Relaxed structures from a DFT study of an adlayer of atomic Cl on Al-terminated RuAl(100)

They can include metastable forms and reference structures, such as a clean host or a free molecule. Learned potentials proposed many of the starting structures, and made any amorphous part.

A slab (Al48Cl6Ru36), relaxed in rev-vdW-DF2 with the first 48 atoms held:
90
Lattice="10.7907 0 0 -4.1503 9.9606 0 0 0 25" pbc="T T F"
Al 0 0 6
Al 4.15 0.83 6
Al 8.3 1.66 6
Al 1.66 2.49 6
Al 5.81 3.32 6
Al -0.83 4.15 6
Al 3.32 4.98 6
Al 7.471 5.81 6
Al 0.83 6.64 6
Al 4.98 7.471 6
Al -1.66 8.3 6
Al 2.49 9.131 6
Ru 2.075 0.415 7.496
Ru 6.225 1.245 7.496
Ru -0.415 2.075 7.496
Ru 3.735 2.905 7.496
Ru 7.886 3.735 7.496
Ru 1.245 4.565 7.496
Ru 5.395 5.395 7.496
Ru -1.245 6.225 7.496
Ru 2.905 7.056 7.496
Ru 7.055 7.886 7.496
Ru 0.415 8.716 7.496
Ru 4.565 9.546 7.496
Al 0 0 8.993
Al 4.15 0.83 8.993
Al 8.3 1.66 8.993
Al 1.66 2.49 8.993
Al 5.81 3.32 8.993
Al -0.83 4.15 8.993
Al 3.32 4.98 8.993
Al 7.471 5.81 8.993
Al 0.83 6.64 8.993
Al 4.98 7.471 8.993
Al -1.66 8.3 8.993
Al 2.49 9.131 8.993
Ru 2.075 0.415 10.489
Ru 6.225 1.245 10.489
Ru -0.415 2.075 10.489
Ru 3.735 2.905 10.489
Ru 7.886 3.735 10.489
Ru 1.245 4.565 10.489
Ru 5.395 5.395 10.489
Ru -1.245 6.225 10.489
Ru 2.905 7.056 10.489
Ru 7.055 7.886 10.489
Ru 0.415 8.716 10.489
Ru 4.565 9.546 10.489
Al 4.147 0.839 11.964
Al 8.292 1.664 11.958
Al 1.666 2.489 11.995
Al 5.79 3.336 12.006
Al -0.806 4.168 11.975
Al 3.335 4.951 12.002
Al 7.432 5.845 11.989
Al 0.827 6.629 11.969
Al 5.002 7.469 12.013
Al -1.668 8.287 11.992
Al 2.505 9.106 11.978
Al -4.147 9.958 11.983
Ru 2.082 0.387 13.47
Ru 6.228 1.208 13.466
Ru -0.456 2.107 13.495
Ru 7.904 3.757 13.457
Ru 1.256 4.531 13.55
Ru -1.259 6.231 13.49
Ru 2.913 7.014 13.482
Ru 0.436 8.712 13.53
Ru 4.587 9.597 13.514
Ru 3.734 2.902 13.591
Ru 5.367 5.395 13.62
Ru 7.046 7.936 13.631
Al 4.146 0.818 14.777
Al 7.475 5.813 14.798
Al 0.822 6.615 14.775
Al 0.036 0.094 14.921
Al 8.233 1.722 14.873
Al 1.618 2.423 14.908
Al 5.871 3.275 14.902
Al 4.916 7.528 14.924
Al 2.549 9.073 14.88
Al -0.826 4.194 14.968
Al 3.298 4.949 15.039
Al -1.625 8.28 14.991
Cl 0.793 1.254 16.85
Cl 6.947 2.422 16.841
Cl 3.687 8.427 16.866
Cl -0.899 4.468 17.115
Cl -1.29 8.28 17.139
Cl 3.261 4.783 17.2

A slab (Al48Cl8Ru36), relaxed in rev-vdW-DF2 with the first 48 atoms held:
92
Lattice="10.7907 0 0 -4.1503 9.9606 0 0 0 25" pbc="T T F"
Al 0 0 6
Al 4.15 0.83 6
Al 8.3 1.66 6
Al 1.66 2.49 6
Al 5.81 3.32 6
Al -0.83 4.15 6
Al 3.32 4.98 6
Al 7.471 5.81 6
Al 0.83 6.64 6
Al 4.98 7.471 6
Al -1.66 8.3 6
Al 2.49 9.131 6
Ru 2.075 0.415 7.496
Ru 6.225 1.245 7.496
Ru -0.415 2.075 7.496
Ru 3.735 2.905 7.496
Ru 7.886 3.735 7.496
Ru 1.245 4.565 7.496
Ru 5.395 5.395 7.496
Ru -1.245 6.225 7.496
Ru 2.905 7.056 7.496
Ru 7.055 7.886 7.496
Ru 0.415 8.716 7.496
Ru 4.565 9.546 7.496
Al 0 0 8.993
Al 4.15 0.83 8.993
Al 8.3 1.66 8.993
Al 1.66 2.49 8.993
Al 5.81 3.32 8.993
Al -0.83 4.15 8.993
Al 3.32 4.98 8.993
Al 7.471 5.81 8.993
Al 0.83 6.64 8.993
Al 4.98 7.471 8.993
Al -1.66 8.3 8.993
Al 2.49 9.131 8.993
Ru 2.075 0.415 10.489
Ru 6.225 1.245 10.489
Ru -0.415 2.075 10.489
Ru 3.735 2.905 10.489
Ru 7.886 3.735 10.489
Ru 1.245 4.565 10.489
Ru 5.395 5.395 10.489
Ru -1.245 6.225 10.489
Ru 2.905 7.056 10.489
Ru 7.055 7.886 10.489
Ru 0.415 8.716 10.489
Ru 4.565 9.546 10.489
Al 4.185 0.807 11.986
Al 8.266 1.683 11.986
Al 1.633 2.508 11.969
Al 5.818 3.315 12.008
Al -0.838 4.156 12.008
Al 3.348 4.962 11.969
Al 7.505 5.787 11.986
Al 0.795 6.664 11.986
Al 4.953 7.489 11.969
Al -1.652 8.295 12.008
Al 2.482 9.136 12.008
Al -4.123 9.942 11.969
Ru 2.108 0.462 13.483
Ru -0.448 2.029 13.483
Ru 3.705 2.857 13.483
Ru 1.275 4.614 13.483
Ru 5.428 5.442 13.483
Ru 2.872 7.009 13.483
Ru 7.025 7.837 13.483
Ru 4.595 9.594 13.483
Ru 6.225 1.245 13.577
Ru 7.885 3.735 13.577
Ru -1.245 6.225 13.577
Ru 0.415 8.716 13.578
Al 1.589 2.538 14.879
Al 5.735 3.37 14.91
Al -0.755 4.1 14.911
Al 3.391 4.933 14.879
Al 4.909 7.518 14.879
Al -1.735 8.351 14.91
Al 2.565 9.081 14.911
Al -4.079 9.913 14.879
Al 4.181 0.81 15.015
Al 8.27 1.681 15.015
Al 7.501 5.79 15.015
Al 0.799 6.661 15.015
Cl 0.557 3.225 16.826
Cl 4.423 4.245 16.826
Cl 3.878 8.206 16.826
Cl -3.048 9.226 16.826
Cl 4.312 0.722 17.16
Cl 8.138 1.768 17.16
Cl 7.633 5.702 17.16
Cl 0.668 6.748 17.16

A slab (Al48Cl8Ru36), relaxed in rev-vdW-DF2 with the first 48 atoms held:
92
Lattice="10.7907 0 0 -4.1503 9.9606 0 0 0 25" pbc="T T F"
Al 0 0 6
Al 4.15 0.83 6
Al 8.3 1.66 6
Al 1.66 2.49 6
Al 5.81 3.32 6
Al -0.83 4.15 6
Al 3.32 4.98 6
Al 7.471 5.81 6
Al 0.83 6.64 6
Al 4.98 7.471 6
Al -1.66 8.3 6
Al 2.49 9.131 6
Ru 2.075 0.415 7.496
Ru 6.225 1.245 7.496
Ru -0.415 2.075 7.496
Ru 3.735 2.905 7.496
Ru 7.886 3.735 7.496
Ru 1.245 4.565 7.496
Ru 5.395 5.395 7.496
Ru -1.245 6.225 7.496
Ru 2.905 7.056 7.496
Ru 7.055 7.886 7.496
Ru 0.415 8.716 7.496
Ru 4.565 9.546 7.496
Al 0 0 8.993
Al 4.15 0.83 8.993
Al 8.3 1.66 8.993
Al 1.66 2.49 8.993
Al 5.81 3.32 8.993
Al -0.83 4.15 8.993
Al 3.32 4.98 8.993
Al 7.471 5.81 8.993
Al 0.83 6.64 8.993
Al 4.98 7.471 8.993
Al -1.66 8.3 8.993
Al 2.49 9.131 8.993
Ru 2.075 0.415 10.489
Ru 6.225 1.245 10.489
Ru -0.415 2.075 10.489
Ru 3.735 2.905 10.489
Ru 7.886 3.735 10.489
Ru 1.245 4.565 10.489
Ru 5.395 5.395 10.489
Ru -1.245 6.225 10.489
Ru 2.905 7.056 10.489
Ru 7.055 7.886 10.489
Ru 0.415 8.716 10.489
Ru 4.565 9.546 10.489
Al 4.125 0.836 11.987
Al 8.271 1.68 11.969
Al 1.665 2.497 11.998
Al 5.804 3.325 12.012
Al -0.805 4.144 11.976
Al 3.365 4.95 11.988
Al 7.455 5.831 11.987
Al 0.799 6.661 11.975
Al 4.976 7.463 11.998
Al -1.664 8.303 11.998
Al 2.506 9.11 11.976
Al -4.123 9.942 11.978
Ru 2.066 0.445 13.544
Ru 6.194 1.197 13.489
Ru -0.45 2.033 13.481
Ru 7.918 3.783 13.489
Ru 1.288 4.616 13.479
Ru -1.258 6.188 13.519
Ru 2.875 6.996 13.479
Ru 7.024 7.882 13.544
Ru 0.445 8.742 13.52
Ru 4.591 9.594 13.48
Ru 3.737 2.886 13.576
Ru 5.414 5.402 13.576
Al -1.646 8.291 14.802
Al 8.227 1.709 14.88
Al 1.584 2.55 14.913
Al 5.876 3.276 14.914
Al -0.745 4.111 14.892
Al 4.896 7.518 14.913
Al 2.559 9.068 14.892
Al 4.119 0.818 15.019
Al 3.37 4.947 15.005
Al 7.47 5.844 15.019
Al 0.779 6.674 14.965
Al -4.119 9.94 14.993
Cl 7.176 2.409 16.823
Cl 0.323 3.338 16.814
Cl 3.683 8.38 16.814
Cl 3.643 4.766 17.134
Cl 0.365 6.951 17.067
Cl -3.934 9.816 17.132
Cl 4.01 0.753 17.162
Cl 7.487 5.97 17.162

A slab (Al48Cl8Ru36), relaxed in rev-vdW-DF2 with the first 48 atoms held:
92
Lattice="10.7907 0 0 -4.1503 9.9606 0 0 0 25" pbc="T T F"
Al 0 0 6
Al 4.15 0.83 6
Al 8.3 1.66 6
Al 1.66 2.49 6
Al 5.81 3.32 6
Al -0.83 4.15 6
Al 3.32 4.98 6
Al 7.471 5.81 6
Al 0.83 6.64 6
Al 4.98 7.471 6
Al -1.66 8.3 6
Al 2.49 9.131 6
Ru 2.075 0.415 7.496
Ru 6.225 1.245 7.496
Ru -0.415 2.075 7.496
Ru 3.735 2.905 7.496
Ru 7.886 3.735 7.496
Ru 1.245 4.565 7.496
Ru 5.395 5.395 7.496
Ru -1.245 6.225 7.496
Ru 2.905 7.056 7.496
Ru 7.055 7.886 7.496
Ru 0.415 8.716 7.496
Ru 4.565 9.546 7.496
Al 0 0 8.993
Al 4.15 0.83 8.993
Al 8.3 1.66 8.993
Al 1.66 2.49 8.993
Al 5.81 3.32 8.993
Al -0.83 4.15 8.993
Al 3.32 4.98 8.993
Al 7.471 5.81 8.993
Al 0.83 6.64 8.993
Al 4.98 7.471 8.993
Al -1.66 8.3 8.993
Al 2.49 9.131 8.993
Ru 2.075 0.415 10.489
Ru 6.225 1.245 10.489
Ru -0.415 2.075 10.489
Ru 3.735 2.905 10.489
Ru 7.886 3.735 10.489
Ru 1.245 4.565 10.489
Ru 5.395 5.395 10.489
Ru -1.245 6.225 10.489
Ru 2.905 7.056 10.489
Ru 7.055 7.886 10.489
Ru 0.415 8.716 10.489
Ru 4.565 9.546 10.489
Al 10.776 0.02 11.988
Al 4.119 0.851 11.975
Al 8.295 1.653 11.998
Al 1.656 2.493 11.998
Al 5.826 3.299 11.976
Al -0.803 4.133 11.978
Al 3.296 4.986 11.987
Al 7.441 5.83 11.969
Al 0.834 6.648 11.998
Al 4.974 7.475 12.013
Al -1.635 8.294 11.976
Al 2.535 9.101 11.987
Ru 2.064 0.378 13.52
Ru 6.196 1.186 13.48
Ru -0.447 2.073 13.543
Ru 3.765 2.931 13.52
Ru 7.911 3.784 13.482
Ru 1.236 4.596 13.542
Ru 5.364 5.347 13.489
Ru -1.28 6.184 13.482
Ru 7.088 7.933 13.49
Ru 0.459 8.767 13.479
Ru 2.906 7.036 13.576
Ru 4.585 9.552 13.576
Al 1.672 2.482 14.8
Al 8.217 1.707 14.915
Al 5.879 3.257 14.893
Al 7.397 5.861 14.881
Al 0.754 6.7 14.914
Al 5.045 7.427 14.916
Al -1.574 8.261 14.893
Al 0.001 0.035 15.019
Al 4.1 0.864 14.968
Al -0.798 4.13 14.993
Al 3.29 4.968 15.019
Al 2.541 9.098 15.005
Cl 7.005 2.569 16.816
Cl 6.346 6.561 16.824
Cl -0.506 7.488 16.815
Cl 3.697 1.132 17.072
Cl -0.609 4.003 17.131
Cl 2.819 8.911 17.134
Cl 0.021 0.164 17.16
Cl 3.18 4.899 17.162

A slab (Al48Cl8Ru36), relaxed in rev-vdW-DF2 with the first 48 atoms held:
92
Lattice="10.7907 0 0 -4.1503 9.9606 0 0 0 25" pbc="T T F"
Al 0 0 6
Al 4.15 0.83 6
Al 8.3 1.66 6
Al 1.66 2.49 6
Al 5.81 3.32 6
Al -0.83 4.15 6
Al 3.32 4.98 6
Al 7.471 5.81 6
Al 0.83 6.64 6
Al 4.98 7.471 6
Al -1.66 8.3 6
Al 2.49 9.131 6
Ru 2.075 0.415 7.496
Ru 6.225 1.245 7.496
Ru -0.415 2.075 7.496
Ru 3.735 2.905 7.496
Ru 7.886 3.735 7.496
Ru 1.245 4.565 7.496
Ru 5.395 5.395 7.496
Ru -1.245 6.225 7.496
Ru 2.905 7.056 7.496
Ru 7.055 7.886 7.496
Ru 0.415 8.716 7.496
Ru 4.565 9.546 7.496
Al 0 0 8.993
Al 4.15 0.83 8.993
Al 8.3 1.66 8.993
Al 1.66 2.49 8.993
Al 5.81 3.32 8.993
Al -0.83 4.15 8.993
Al 3.32 4.98 8.993
Al 7.471 5.81 8.993
Al 0.83 6.64 8.993
Al 4.98 7.471 8.993
Al -1.66 8.3 8.993
Al 2.49 9.131 8.993
Ru 2.075 0.415 10.489
Ru 6.225 1.245 10.489
Ru -0.415 2.075 10.489
Ru 3.735 2.905 10.489
Ru 7.886 3.735 10.489
Ru 1.245 4.565 10.489
Ru 5.395 5.395 10.489
Ru -1.245 6.225 10.489
Ru 2.905 7.056 10.489
Ru 7.055 7.886 10.489
Ru 0.415 8.716 10.489
Ru 4.565 9.546 10.489
Al 4.143 0.855 11.975
Al 8.292 1.641 11.958
Al 1.663 2.493 12.002
Al 5.793 3.343 11.981
Al -0.809 4.151 11.974
Al 3.279 4.994 12.008
Al 7.443 5.813 11.988
Al 0.839 6.638 12.017
Al 4.981 7.471 11.997
Al -1.652 8.28 11.99
Al 2.514 9.121 11.987
Al -4.116 9.946 11.985
Ru 2.12 0.384 13.491
Ru 6.202 1.278 13.47
Ru -0.447 2.069 13.479
Ru 7.908 3.703 13.469
Ru 5.333 5.418 13.488
Ru -1.282 6.182 13.494
Ru 0.454 8.763 13.495
Ru 4.625 9.538 13.474
Ru 3.721 2.932 13.557
Ru 1.222 4.556 13.564
Ru 2.901 7.08 13.622
Ru 7.088 7.872 13.593
Al 0.055 0.027 14.918
Al 8.27 1.612 14.88
Al 1.612 2.414 14.914
Al 5.824 3.373 14.893
Al 7.394 5.713 14.9
Al 0.765 6.675 14.919
Al -1.577 8.249 14.905
Al 2.569 9.228 14.897
Al 4.16 0.882 14.974
Al -0.833 4.123 14.979
Al 3.257 4.978 15.028
Al 5.004 7.489 15.002
Cl 7.58 0.564 16.815
Cl 0.769 1.06 16.832
Cl 6.565 4.436 16.805
Cl -0.411 7.531 16.834
Cl 4.225 1.145 17.114
Cl -0.848 4.062 17.13
Cl 5.389 7.72 17.12
Cl 2.936 4.894 17.157

A slab (Al48Cl10Ru36), relaxed in rev-vdW-DF2 with the first 48 atoms held:
94
Lattice="10.7907 0 0 -4.1503 9.9606 0 0 0 25" pbc="T T F"
Al 0 0 6
Al 4.15 0.83 6
Al 8.3 1.66 6
Al 1.66 2.49 6
Al 5.81 3.32 6
Al -0.83 4.15 6
Al 3.32 4.98 6
Al 7.471 5.81 6
Al 0.83 6.64 6
Al 4.98 7.471 6
Al -1.66 8.3 6
Al 2.49 9.131 6
Ru 2.075 0.415 7.496
Ru 6.225 1.245 7.496
Ru -0.415 2.075 7.496
Ru 3.735 2.905 7.496
Ru 7.886 3.735 7.496
Ru 1.245 4.565 7.496
Ru 5.395 5.395 7.496
Ru -1.245 6.225 7.496
Ru 2.905 7.056 7.496
Ru 7.055 7.886 7.496
Ru 0.415 8.716 7.496
Ru 4.565 9.546 7.496
Al 0 0 8.993
Al 4.15 0.83 8.993
Al 8.3 1.66 8.993
Al 1.66 2.49 8.993
Al 5.81 3.32 8.993
Al -0.83 4.15 8.993
Al 3.32 4.98 8.993
Al 7.471 5.81 8.993
Al 0.83 6.64 8.993
Al 4.98 7.471 8.993
Al -1.66 8.3 8.993
Al 2.49 9.131 8.993
Ru 2.075 0.415 10.489
Ru 6.225 1.245 10.489
Ru -0.415 2.075 10.489
Ru 3.735 2.905 10.489
Ru 7.886 3.735 10.489
Ru 1.245 4.565 10.489
Ru 5.395 5.395 10.489
Ru -1.245 6.225 10.489
Ru 2.905 7.056 10.489
Ru 7.055 7.886 10.489
Ru 0.415 8.716 10.489
Ru 4.565 9.546 10.489
Al 0.018 0.012 11.996
Al 4.132 0.817 11.995
Al 8.295 1.674 11.986
Al 1.655 2.469 11.995
Al 5.787 3.321 11.984
Al -0.845 4.15 11.986
Al 3.331 4.959 11.984
Al 7.46 5.832 11.984
Al 0.845 6.641 11.986
Al 5.004 7.469 11.984
Al -1.656 8.322 11.996
Al 2.496 9.117 11.986
Ru 6.206 1.243 13.479
Ru -0.44 2.092 13.521
Ru 3.731 2.898 13.517
Ru 7.817 3.781 13.482
Ru 1.25 4.546 13.479
Ru 5.396 5.396 13.527
Ru -1.25 6.245 13.479
Ru 2.973 7.01 13.482
Ru 7.06 7.892 13.517
Ru 0.44 8.699 13.521
Ru 4.586 9.548 13.479
Ru 2.075 0.415 13.554
Al 8.287 1.677 14.894
Al -0.851 4.157 14.893
Al 0.85 6.634 14.894
Al 2.504 9.114 14.893
Al 0.005 0.04 14.985
Al 4.146 0.79 14.985
Al 1.625 2.471 14.985
Al 5.818 3.254 15.041
Al 3.256 4.962 15.041
Al 7.536 5.828 15.043
Al 4.972 7.537 15.043
Al -1.625 8.32 14.985
Cl 7.365 2.17 16.847
Cl 4.521 4.085 16.803
Cl -1.666 4.82 16.845
Cl 1.66 5.973 16.848
Cl 6.271 6.709 16.803
Cl 3.429 8.617 16.846
Cl 10.488 0.08 17.1
Cl 4.455 0.753 17.1
Cl 1.471 2.742 17.1
Cl -1.47 8.051 17.1

A slab (Al48Cl10Ru36), relaxed in rev-vdW-DF2 with the first 48 atoms held:
94
Lattice="10.7907 0 0 -4.1503 9.9606 0 0 0 25" pbc="T T F"
Al 0 0 6
Al 4.15 0.83 6
Al 8.3 1.66 6
Al 1.66 2.49 6
Al 5.81 3.32 6
Al -0.83 4.15 6
Al 3.32 4.98 6
Al 7.471 5.81 6
Al 0.83 6.64 6
Al 4.98 7.471 6
Al -1.66 8.3 6
Al 2.49 9.131 6
Ru 2.075 0.415 7.496
Ru 6.225 1.245 7.496
Ru -0.415 2.075 7.496
Ru 3.735 2.905 7.496
Ru 7.886 3.735 7.496
Ru 1.245 4.565 7.496
Ru 5.395 5.395 7.496
Ru -1.245 6.225 7.496
Ru 2.905 7.056 7.496
Ru 7.055 7.886 7.496
Ru 0.415 8.716 7.496
Ru 4.565 9.546 7.496
Al 0 0 8.993
Al 4.15 0.83 8.993
Al 8.3 1.66 8.993
Al 1.66 2.49 8.993
Al 5.81 3.32 8.993
Al -0.83 4.15 8.993
Al 3.32 4.98 8.993
Al 7.471 5.81 8.993
Al 0.83 6.64 8.993
Al 4.98 7.471 8.993
Al -1.66 8.3 8.993
Al 2.49 9.131 8.993
Ru 2.075 0.415 10.489
Ru 6.225 1.245 10.489
Ru -0.415 2.075 10.489
Ru 3.735 2.905 10.489
Ru 7.886 3.735 10.489
Ru 1.245 4.565 10.489
Ru 5.395 5.395 10.489
Ru -1.245 6.225 10.489
Ru 2.905 7.056 10.489
Ru 7.055 7.886 10.489
Ru 0.415 8.716 10.489
Ru 4.565 9.546 10.489
Al 10.779 0.022 11.985
Al 4.165 0.83 11.986
Al 8.325 1.659 11.984
Al 1.665 2.511 11.995
Al 5.817 3.306 11.986
Al -0.811 4.162 11.995
Al 3.302 4.968 11.996
Al 7.466 5.824 11.986
Al 0.826 6.618 11.996
Al 4.957 7.472 11.984
Al -1.675 8.3 11.986
Al 2.5 9.109 11.983
Ru 2.071 0.434 13.478
Ru 6.294 1.199 13.481
Ru -0.41 2.082 13.518
Ru 3.762 2.888 13.521
Ru 7.907 3.738 13.479
Ru 5.376 5.393 13.478
Ru -1.269 6.242 13.522
Ru 2.901 7.05 13.517
Ru 6.988 7.93 13.482
Ru 0.421 8.695 13.478
Ru 4.563 9.547 13.528
Ru 1.246 4.564 13.554
Al 4.171 0.823 14.891
Al 5.826 3.304 14.892
Al 7.458 5.827 14.893
Al -1.681 8.307 14.893
Al 0.065 0.017 15.039
Al 8.294 1.727 15.045
Al 1.697 2.508 14.985
Al -0.824 4.19 14.986
Al 3.317 4.941 14.985
Al 0.796 6.619 14.986
Al 4.99 7.404 15.04
Al 2.425 9.112 15.047
Cl 4.995 0.153 16.841
Cl 9.601 0.896 16.804
Cl 6.763 2.795 16.841
Cl 3.701 8.233 16.803
Cl -2.487 8.964 16.848
Cl 6.547 6.312 16.85
Cl 1.862 2.236 17.099
Cl -1.124 4.224 17.102
Cl 3.635 4.9 17.098
Cl 0.654 6.886 17.102

A slab (Al48Cl10Ru36), relaxed in rev-vdW-DF2 with the first 48 atoms held:
94
Lattice="10.7907 0 0 -4.1503 9.9606 0 0 0 25" pbc="T T F"
Al 0 0 6
Al 4.15 0.83 6
Al 8.3 1.66 6
Al 1.66 2.49 6
Al 5.81 3.32 6
Al -0.83 4.15 6
Al 3.32 4.98 6
Al 7.471 5.81 6
Al 0.83 6.64 6
Al 4.98 7.471 6
Al -1.66 8.3 6
Al 2.49 9.131 6
Ru 2.075 0.415 7.496
Ru 6.225 1.245 7.496
Ru -0.415 2.075 7.496
Ru 3.735 2.905 7.496
Ru 7.886 3.735 7.496
Ru 1.245 4.565 7.496
Ru 5.395 5.395 7.496
Ru -1.245 6.225 7.496
Ru 2.905 7.056 7.496
Ru 7.055 7.886 7.496
Ru 0.415 8.716 7.496
Ru 4.565 9.546 7.496
Al 0 0 8.993
Al 4.15 0.83 8.993
Al 8.3 1.66 8.993
Al 1.66 2.49 8.993
Al 5.81 3.32 8.993
Al -0.83 4.15 8.993
Al 3.32 4.98 8.993
Al 7.471 5.81 8.993
Al 0.83 6.64 8.993
Al 4.98 7.471 8.993
Al -1.66 8.3 8.993
Al 2.49 9.131 8.993
Ru 2.075 0.415 10.489
Ru 6.225 1.245 10.489
Ru -0.415 2.075 10.489
Ru 3.735 2.905 10.489
Ru 7.886 3.735 10.489
Ru 1.245 4.565 10.489
Ru 5.395 5.395 10.489
Ru -1.245 6.225 10.489
Ru 2.905 7.056 10.489
Ru 7.055 7.886 10.489
Ru 0.415 8.716 10.489
Ru 4.565 9.546 10.489
Al 0.014 0.021 11.969
Al 4.162 0.838 11.994
Al 8.314 1.65 11.989
Al 1.677 2.515 11.994
Al 5.808 3.306 11.994
Al -0.827 4.165 11.994
Al 3.303 4.955 11.994
Al 7.457 5.821 11.989
Al 0.818 6.633 11.994
Al 4.966 7.449 11.969
Al -1.675 8.309 11.989
Al 2.505 9.122 11.989
Ru 2.074 0.439 13.492
Ru 6.269 1.216 13.51
Ru -0.393 2.084 13.492
Ru 3.756 2.892 13.544
Ru 7.886 3.735 13.487
Ru 1.225 4.579 13.544
Ru 5.373 5.387 13.492
Ru -1.289 6.255 13.51
Ru 2.906 7.031 13.492
Ru 6.99 7.929 13.491
Ru 0.415 8.716 13.487
Ru 4.631 9.502 13.491
Al 8.318 1.663 14.924
Al 7.452 5.808 14.924
Al -1.665 8.318 14.924
Al 2.494 9.113 14.924
Al 4.186 0.826 14.963
Al 1.686 2.529 14.989
Al 5.827 3.289 14.963
Al -0.847 4.182 14.963
Al 3.295 4.942 14.989
Al 0.794 6.644 14.963
Al 0.041 0.061 15.075
Al 4.94 7.409 15.075
Cl 9.419 1.01 16.803
Cl 6.354 6.459 16.803
Cl 3.52 8.348 16.803
Cl -2.688 9.082 16.803
Cl 4.596 0.399 17.027
Cl 6.38 3.075 17.027
Cl -1.396 4.394 17.028
Cl 0.388 7.07 17.028
Cl 1.599 2.396 17.115
Cl 3.384 5.073 17.115

A slab (Al48Cl11Ru36), relaxed in rev-vdW-DF2 with the first 48 atoms held:
95
Lattice="10.7907 0 0 -4.1503 9.9606 0 0 0 25" pbc="T T F"
Al 0 0 6
Al 4.15 0.83 6
Al 8.3 1.66 6
Al 1.66 2.49 6
Al 5.81 3.32 6
Al -0.83 4.15 6
Al 3.32 4.98 6
Al 7.471 5.81 6
Al 0.83 6.64 6
Al 4.98 7.471 6
Al -1.66 8.3 6
Al 2.49 9.131 6
Ru 2.075 0.415 7.496
Ru 6.225 1.245 7.496
Ru -0.415 2.075 7.496
Ru 3.735 2.905 7.496
Ru 7.886 3.735 7.496
Ru 1.245 4.565 7.496
Ru 5.395 5.395 7.496
Ru -1.245 6.225 7.496
Ru 2.905 7.056 7.496
Ru 7.055 7.886 7.496
Ru 0.415 8.716 7.496
Ru 4.565 9.546 7.496
Al 0 0 8.993
Al 4.15 0.83 8.993
Al 8.3 1.66 8.993
Al 1.66 2.49 8.993
Al 5.81 3.32 8.993
Al -0.83 4.15 8.993
Al 3.32 4.98 8.993
Al 7.471 5.81 8.993
Al 0.83 6.64 8.993
Al 4.98 7.471 8.993
Al -1.66 8.3 8.993
Al 2.49 9.131 8.993
Ru 2.075 0.415 10.489
Ru 6.225 1.245 10.489
Ru -0.415 2.075 10.489
Ru 3.735 2.905 10.489
Ru 7.886 3.735 10.489
Ru 1.245 4.565 10.489
Ru 5.395 5.395 10.489
Ru -1.245 6.225 10.489
Ru 2.905 7.056 10.489
Ru 7.055 7.886 10.489
Ru 0.415 8.716 10.489
Ru 4.565 9.546 10.489
Al -0.001 0 11.992
Al 4.15 0.83 11.984
Al 8.321 1.667 11.979
Al 1.673 2.481 11.996
Al 5.81 3.342 11.979
Al -0.824 4.146 11.996
Al 3.32 4.981 11.992
Al 7.465 5.814 11.996
Al 0.831 6.619 11.979
Al 4.967 7.479 11.996
Al -1.681 8.293 11.979
Al 2.49 9.13 11.984
Ru 2.086 0.385 13.509
Ru 6.251 1.285 13.46
Ru -0.397 2.06 13.503
Ru 3.767 2.907 13.508
Ru 7.883 3.731 13.495
Ru 1.266 4.554 13.503
Ru 5.375 5.406 13.503
Ru -1.242 6.229 13.495
Ru 2.874 7.054 13.51
Ru 7.038 7.9 13.503
Ru 0.388 8.676 13.46
Ru 4.554 9.574 13.51
Al 4.189 0.804 14.892
Al 1.692 2.469 14.948
Al -0.817 4.141 14.946
Al 7.458 5.818 14.946
Al 2.45 9.158 14.892
Al 8.337 1.684 15.043
Al 5.819 3.363 15.043
Al 0.822 6.597 15.043
Al 4.949 7.491 14.95
Al -1.696 8.275 15.043
Al 0 0 15.056
Al 3.32 4.98 15.056
Cl 5.395 0 16.772
Cl 9.578 0.88 16.805
Cl 7.136 2.61 16.771
Cl 4.602 4.201 16.805
Cl 2.041 5.761 16.805
Cl -0.494 7.35 16.772
Cl -2.938 9.078 16.805
Cl 2.185 2.14 17.028
Cl 4.465 7.814 17.033
Cl -0.68 4.05 17.076
Cl 7.328 5.906 17.077
